Relaxed structures from a DFT study of a vacancy of Ga next to interstitial H in Ga2O3 (C2/m)

They can include metastable forms and reference structures, such as a clean host or a free molecule. Learned potentials proposed many of the starting structures, and made any amorphous part.

A periodic cell (Ga67HO102, charge -2), relaxed in r2SCAN:
170
Lattice="-3.3555 -4.5596 -11.2827 -1.3864 -12.1589 5.6413 -10.8701 6.0794 -5.6413" pbc="T T T"
Ga -13.556 1.507 -15.267
O -13.059 -4.547 -13.507
O -13.077 -1.513 -13.504
O -13.084 1.509 -13.493
Ga -10.166 -3.144 -12.922
Ga -10.164 0.008 -12.936
O -9.217 -1.551 -12.658
O -9.165 -4.64 -12.581
Ga -13.326 -6.082 -12.372
Ga -13.415 -3.033 -12.349
Ga -13.41 -0.003 -12.327
O -11.54 -3.048 -11.652
O -11.491 -6.077 -11.569
O -5.392 -4.55 -11.631
O -11.512 -0.012 -11.642
Ga -9.487 -6.072 -11.295
O -7.49 -6.075 -11.075
O -13.623 -4.558 -10.951
O -13.625 -7.597 -10.946
O -7.451 -3.044 -10.916
O -13.578 -1.521 -10.929
Ga -11.684 -10.602 -10.219
Ga -11.805 -7.581 -10.227
Ga -5.682 -6.079 -10.231
Ga -11.8 -4.572 -10.234
Ga -5.585 -3.044 -10.241
Ga -11.667 -1.548 -10.238
Ga -11.671 1.52 -10.248
O -9.769 -10.532 -9.891
O -9.849 -7.453 -9.891
O -3.704 -6.076 -9.909
O -9.848 -4.701 -9.893
O -9.76 -1.623 -9.894
O -9.76 1.473 -9.909
Ga -8.785 -8.952 -9.609
Ga -8.782 -3.205 -9.612
Ga -8.798 -0.077 -9.628
O -12.029 -12.132 -9.066
O -12.078 -9.102 -9.067
O -5.92 -7.606 -9.08
O -5.937 -4.561 -9.073
O -12.08 -3.048 -9.077
O -5.891 -1.51 -9.083
O -12.012 -0.02 -9.087
O -12.003 3.035 -9.098
O -12.015 -6.074 -9.037
Ga -10.33 -6.083 -8.229
O -8.26 -9.11 -7.854
O -8.255 -3.055 -7.858
O -8.324 -0.016 -7.856
O -8.348 -12.15 -7.847
O -8.46 -6.082 -7.773
Ga -5.43 -10.659 -7.307
Ga -11.565 -9.02 -7.3
Ga -5.453 -7.605 -7.308
Ga -5.445 -4.564 -7.312
Ga -11.573 -3.15 -7.306
Ga -5.408 -1.503 -7.311
Ga -11.565 -0.046 -7.306
Ga -11.565 3.024 -7.322
O -10.483 -7.589 -7.058
O -10.485 -4.574 -7.063
O -4.42 -12.169 -7.036
O -10.589 -10.6 -7.02
O -4.456 -9.122 -7.029
O -4.459 -6.086 -7.014
O -4.456 -3.049 -7.023
O -10.583 -1.577 -7.029
O -10.58 1.493 -7.021
O -10.57 4.537 -6.992
Ga -8.696 -13.683 -6.682
Ga -8.678 -10.62 -6.712
Ga -2.536 -3.038 -6.694
Ga -8.666 -1.545 -6.721
Ga -8.669 1.508 -6.696
Ga -8.618 -7.61 -6.635
Ga -8.619 -4.551 -6.641
O -6.785 -13.676 -6.02
O -6.778 -10.649 -6.007
O -12.905 -9.135 -6.013
O -6.755 -7.603 -5.972
O -6.749 -4.559 -5.974
O -6.761 -1.505 -6.02
O -6.769 1.529 -6.01
O -12.984 -6.077 -5.886
O -8.846 -12.17 -5.287
O -8.814 -9.138 -5.259
O -2.701 -4.58 -5.285
O -8.802 -3.019 -5.272
O -2.733 -1.583 -5.313
O -8.826 0.005 -5.295
O -8.832 3.038 -5.266
O -8.786 -6.069 -5.18
Ga -6.958 -12.159 -4.613
Ga -6.937 -9.119 -4.574
Ga -13.076 -7.551 -4.637
Ga -6.917 -3.039 -4.605
Ga -6.924 0.035 -4.635
Ga -6.953 3.06 -4.565
Ga -6.944 -6.064 -4.525
O -5.062 -15.211 -4.272
O -5.051 -12.156 -4.286
O -5.033 -9.108 -4.275
O -11.158 -7.633 -4.266
O -5.029 -6.074 -4.26
O -11.159 -4.552 -4.269
O -5.03 -3.03 -4.253
O -11.147 -1.518 -4.284
O -5.03 0.029 -4.26
O -11.169 1.52 -4.276
Ga -4.081 -13.687 -3.996
Ga -4.066 -10.64 -3.985
Ga -10.176 -9.15 -3.976
Ga -4.034 -7.594 -3.973
Ga -10.205 -6.092 -4.002
Ga -4.036 -4.552 -3.987
Ga -10.166 -3.044 -3.991
Ga -4.034 -1.499 -4.015
Ga -10.166 0.006 -3.996
Ga -10.208 3.058 -3.994
O -7.299 -1.493 -3.494
O -7.278 -10.643 -3.428
O -7.275 -7.602 -3.406
O -7.251 -4.511 -3.398
O -7.263 1.513 -3.425
H -6.836 -1.476 -2.642
O -3.468 -1.513 -2.29
O -3.6 -13.699 -2.238
O -3.605 -10.61 -2.222
O -9.707 -9.132 -2.199
O -3.607 -7.577 -2.194
O -9.731 -6.091 -2.212
O -3.564 -4.559 -2.217
O -9.696 -3.051 -2.22
O -3.591 1.542 -2.219
Ga -6.788 -10.634 -1.655
Ga -6.823 -7.548 -1.634
Ga -6.815 -4.418 -1.617
O -5.791 -12.15 -1.37
O -5.847 -9.085 -1.369
O -5.859 -6.007 -1.366
O -11.964 -4.563 -1.359
O -5.801 -2.936 -1.291
Ga -3.805 -12.16 -1.083
Ga -10.06 -4.569 -1.065
Ga -3.876 -3.01 -1.11
Ga -3.881 -0.014 -1.118
Ga -3.934 -9.111 -1.034
Ga -10.05 -7.599 -1.043
Ga -3.95 -6.055 -1.027
O -2.041 -9.106 -0.372
O -2.038 -6.082 -0.367
O -8.192 -4.544 -0.357
O -2.024 -3.053 -0.368
O -8.17 -7.577 -0.344
O -4.129 -10.562 0.356
O -4.106 -7.565 0.365
O -10.232 -6.082 0.369
O -4.091 -4.545 0.371
Ga -2.209 -10.694 1.01
Ga -2.197 -7.617 1.034
Ga -2.216 -4.565 1.039
O -6.434 -9.058 1.379
Ga -5.439 -10.586 1.648
Ga -5.448 -7.518 1.66
O -2.536 -9.133 2.188
O -2.532 -6.095 2.2
O -2.568 -12.162 2.265
Ga -2.076 -12.174 4.007
Ga -2.078 -9.122 3.962
